Relaxed structures from a DFT study of the reaction Cl* + H* → HCl(g) (recombinative desorption) with one atom from each of two neighbouring top atoms that aren't dimerised (SiH-Cl and SiH-H) on otherwise H-covered Si(001)-2×1, strained by −1.5% in its plane

They can include metastable forms and reference structures, such as a clean host or a free molecule. Learned potentials proposed many of the starting structures, and made any amorphous part.

A slab (ClH49Si112), relaxed in r2SCAN+rVV10 with the first 64 atoms held:
162
Lattice="15.1441 0 0 0 15.1441 0 0 0 25" pbc="T T F"
H 1.893 0.771 6
H 5.679 0.771 6
H 9.465 0.771 6
H 13.251 0.771 6
H 1.893 3.015 6
H 5.679 3.015 6
H 9.465 3.015 6
H 13.251 3.015 6
H 1.893 4.557 6
H 5.679 4.557 6
H 9.465 4.557 6
H 13.251 4.557 6
H 1.893 6.801 6
H 5.679 6.801 6
H 9.465 6.801 6
H 13.251 6.801 6
H 1.893 8.343 6
H 5.679 8.343 6
H 9.465 8.343 6
H 13.251 8.343 6
H 1.893 10.587 6
H 5.679 10.587 6
H 9.465 10.587 6
H 13.251 10.587 6
H 1.893 12.129 6
H 5.679 12.129 6
H 9.465 12.129 6
H 13.251 12.129 6
H 1.893 14.373 6
H 5.679 14.373 6
H 9.465 14.373 6
H 13.251 14.373 6
Si 1.893 1.893 6.98
Si 5.679 1.893 6.98
Si 9.465 1.893 6.98
Si 13.251 1.893 6.98
Si 1.893 5.679 6.98
Si 5.679 5.679 6.98
Si 9.465 5.679 6.98
Si 13.251 5.679 6.98
Si 1.893 9.465 6.98
Si 5.679 9.465 6.98
Si 9.465 9.465 6.98
Si 13.251 9.465 6.98
Si 1.893 13.251 6.98
Si 5.679 13.251 6.98
Si 9.465 13.251 6.98
Si 13.251 13.251 6.98
Si 0 1.893 8.354
Si 3.786 1.893 8.354
Si 7.572 1.893 8.354
Si 11.358 1.893 8.354
Si 0 5.679 8.354
Si 3.786 5.679 8.354
Si 7.572 5.679 8.354
Si 11.358 5.679 8.354
Si 0 9.465 8.354
Si 3.786 9.465 8.354
Si 7.572 9.465 8.354
Si 11.358 9.465 8.354
Si 0 13.251 8.354
Si 3.786 13.251 8.354
Si 7.572 13.251 8.354
Si 11.358 13.251 8.354
Si 3.82 0 9.727
Si 7.539 0 9.727
Si 11.391 0 9.726
Si 15.111 0 9.726
Si 3.812 3.782 9.717
Si 7.553 3.79 9.734
Si 11.376 3.79 9.734
Si 15.118 3.782 9.716
Si 3.818 7.572 9.726
Si 7.535 7.572 9.727
Si 11.394 7.572 9.726
Si 15.113 7.572 9.723
Si 3.812 11.362 9.717
Si 7.553 11.354 9.735
Si 11.376 11.354 9.734
Si 15.118 11.363 9.716
Si 1.894 0 11.019
Si 9.466 0 11.02
Si 1.892 3.784 11.017
Si 1.893 7.572 11.019
Si 9.464 7.572 11.016
Si 1.892 11.361 11.017
Si 9.464 3.822 11.068
Si 9.464 11.322 11.069
Si 5.681 0 11.182
Si 13.251 0 11.179
Si 5.672 3.769 11.154
Si 13.259 3.768 11.152
Si 5.677 7.572 11.181
Si 13.255 7.572 11.175
Si 5.672 11.375 11.155
Si 13.259 11.376 11.152
Si 1.891 9.468 12.35
Si 1.893 1.892 12.353
Si 9.466 1.897 12.359
Si 1.89 5.676 12.35
Si 9.469 5.74 12.42
Si 9.469 9.404 12.421
Si 9.467 13.248 12.359
Si 1.894 13.252 12.354
Si 5.68 1.894 12.592
Si 13.252 1.893 12.588
Si 5.664 5.649 12.561
Si 13.265 5.649 12.553
Si 5.664 9.495 12.561
Si 13.266 9.495 12.551
Si 5.68 13.249 12.593
Si 13.252 13.251 12.588
Si 0.093 5.673 13.842
Si 3.684 5.676 13.845
Si 0.093 9.471 13.841
Si 3.684 9.468 13.845
Si 0.1 1.893 13.852
Si 3.686 1.894 13.853
Si 7.675 1.896 13.858
Si 11.26 1.894 13.856
Si 7.631 5.658 13.865
Si 11.313 5.672 13.856
Si 7.63 9.486 13.866
Si 11.313 9.473 13.855
Si 3.686 13.249 13.854
Si 7.675 13.248 13.858
Si 0.1 13.251 13.852
Si 11.26 13.251 13.856
Si 0.692 0 15.093
Si 3.094 0 15.094
Si 8.266 0 15.099
Si 10.668 0.001 15.098
Si 0.689 3.788 15.093
Si 3.091 3.788 15.093
Si 8.271 3.781 15.117
Si 10.677 3.788 15.103
Si 0.682 7.572 15.074
Si 3.075 7.572 15.077
Si 7.237 7.571 15.149
Si 0.69 11.356 15.092
Si 3.091 11.356 15.094
Si 8.271 11.363 15.118
Si 10.677 11.356 15.102
Si 11.509 7.573 15.194
H 5.766 7.572 15.375
H 12.882 7.573 15.777
H 10.544 7.574 16.319
H 0.134 -0.001 16.478
H 3.65 0.001 16.479
H 7.709 -0.001 16.484
H 11.226 0.001 16.482
H 0.128 3.789 16.476
H 3.649 3.791 16.478
H 7.717 3.771 16.502
H 11.231 3.778 16.488
H 0.149 7.572 16.467
H 3.596 7.572 16.474
H 0.129 11.354 16.475
H 3.649 11.353 16.478
H 7.718 11.374 16.502
H 11.232 11.365 16.488
Cl 7.997 7.571 17.078

A slab (H48Si112), relaxed in r2SCAN+rVV10 with the first 64 atoms held:
160
Lattice="15.1441 0 0 0 15.1441 0 0 0 25" pbc="T T F"
H 1.893 0.771 6
H 5.679 0.771 6
H 9.465 0.771 6
H 13.251 0.771 6
H 1.893 3.015 6
H 5.679 3.015 6
H 9.465 3.015 6
H 13.251 3.015 6
H 1.893 4.557 6
H 5.679 4.557 6
H 9.465 4.557 6
H 13.251 4.557 6
H 1.893 6.801 6
H 5.679 6.801 6
H 9.465 6.801 6
H 13.251 6.801 6
H 1.893 8.343 6
H 5.679 8.343 6
H 9.465 8.343 6
H 13.251 8.343 6
H 1.893 10.587 6
H 5.679 10.587 6
H 9.465 10.587 6
H 13.251 10.587 6
H 1.893 12.129 6
H 5.679 12.129 6
H 9.465 12.129 6
H 13.251 12.129 6
H 1.893 14.373 6
H 5.679 14.373 6
H 9.465 14.373 6
H 13.251 14.373 6
Si 1.893 1.893 6.98
Si 5.679 1.893 6.98
Si 9.465 1.893 6.98
Si 13.251 1.893 6.98
Si 1.893 5.679 6.98
Si 5.679 5.679 6.98
Si 9.465 5.679 6.98
Si 13.251 5.679 6.98
Si 1.893 9.465 6.98
Si 5.679 9.465 6.98
Si 9.465 9.465 6.98
Si 13.251 9.465 6.98
Si 1.893 13.251 6.98
Si 5.679 13.251 6.98
Si 9.465 13.251 6.98
Si 13.251 13.251 6.98
Si 0 1.893 8.354
Si 3.786 1.893 8.354
Si 7.572 1.893 8.354
Si 11.358 1.893 8.354
Si 0 5.679 8.354
Si 3.786 5.679 8.354
Si 7.572 5.679 8.354
Si 11.358 5.679 8.354
Si 0 9.465 8.354
Si 3.786 9.465 8.354
Si 7.572 9.465 8.354
Si 11.358 9.465 8.354
Si 0 13.251 8.354
Si 3.786 13.251 8.354
Si 7.572 13.251 8.354
Si 11.358 13.251 8.354
Si 3.819 0 9.726
Si 7.54 0 9.726
Si 11.391 0 9.726
Si 15.112 0 9.726
Si 3.818 3.786 9.726
Si 7.54 3.786 9.726
Si 11.391 3.786 9.726
Si 15.112 3.786 9.726
Si 3.818 7.572 9.726
Si 7.54 7.572 9.726
Si 11.391 7.572 9.726
Si 15.112 7.572 9.726
Si 3.819 11.358 9.726
Si 7.54 11.358 9.726
Si 11.391 11.358 9.726
Si 15.112 11.358 9.726
Si 1.893 0 11.02
Si 9.465 0 11.02
Si 1.893 3.786 11.02
Si 9.465 3.786 11.02
Si 1.893 7.572 11.02
Si 9.465 7.572 11.02
Si 1.893 11.358 11.02
Si 9.465 11.358 11.02
Si 5.679 0 11.178
Si 13.251 0 11.177
Si 5.679 3.786 11.177
Si 13.251 3.786 11.177
Si 5.679 7.572 11.178
Si 13.251 7.572 11.177
Si 5.679 11.358 11.177
Si 13.251 11.358 11.177
Si 1.893 1.893 12.354
Si 9.465 1.893 12.354
Si 1.893 5.679 12.354
Si 9.465 5.679 12.355
Si 1.893 9.465 12.354
Si 9.465 9.465 12.354
Si 1.893 13.251 12.355
Si 9.465 13.251 12.354
Si 5.679 1.893 12.59
Si 13.251 1.893 12.59
Si 5.679 5.679 12.59
Si 13.251 5.679 12.59
Si 5.679 9.465 12.59
Si 13.251 9.465 12.59
Si 5.679 13.251 12.59
Si 13.251 13.251 12.59
Si 0.099 1.893 13.853
Si 3.686 1.893 13.853
Si 7.671 1.893 13.853
Si 11.259 1.893 13.853
Si 0.099 5.679 13.853
Si 3.686 5.679 13.853
Si 7.671 5.679 13.853
Si 11.259 5.679 13.853
Si 0.099 9.465 13.853
Si 3.686 9.465 13.853
Si 7.671 9.465 13.853
Si 11.258 9.465 13.853
Si 0.099 13.251 13.853
Si 3.687 13.251 13.853
Si 7.671 13.251 13.853
Si 11.259 13.251 13.853
Si 0.692 0 15.095
Si 3.094 0 15.095
Si 8.264 0 15.095
Si 10.666 0 15.095
Si 0.692 3.786 15.095
Si 3.094 3.786 15.095
Si 8.265 3.786 15.095
Si 10.666 3.786 15.095
Si 0.692 7.572 15.095
Si 3.094 7.572 15.095
Si 8.264 7.572 15.095
Si 10.666 7.572 15.095
Si 0.692 11.358 15.095
Si 3.094 11.358 15.095
Si 8.264 11.358 15.095
Si 10.666 11.358 15.095
H 0.135 0 16.48
H 3.651 0.001 16.48
H 7.708 0 16.48
H 11.223 0.001 16.48
H 0.134 3.786 16.48
H 3.651 3.786 16.48
H 7.707 3.785 16.48
H 11.224 3.786 16.48
H 0.135 7.572 16.48
H 3.651 7.573 16.48
H 7.708 7.572 16.48
H 11.223 7.573 16.48
H 0.135 11.357 16.479
H 3.651 11.358 16.48
H 7.707 11.358 16.48
H 11.223 11.357 16.48
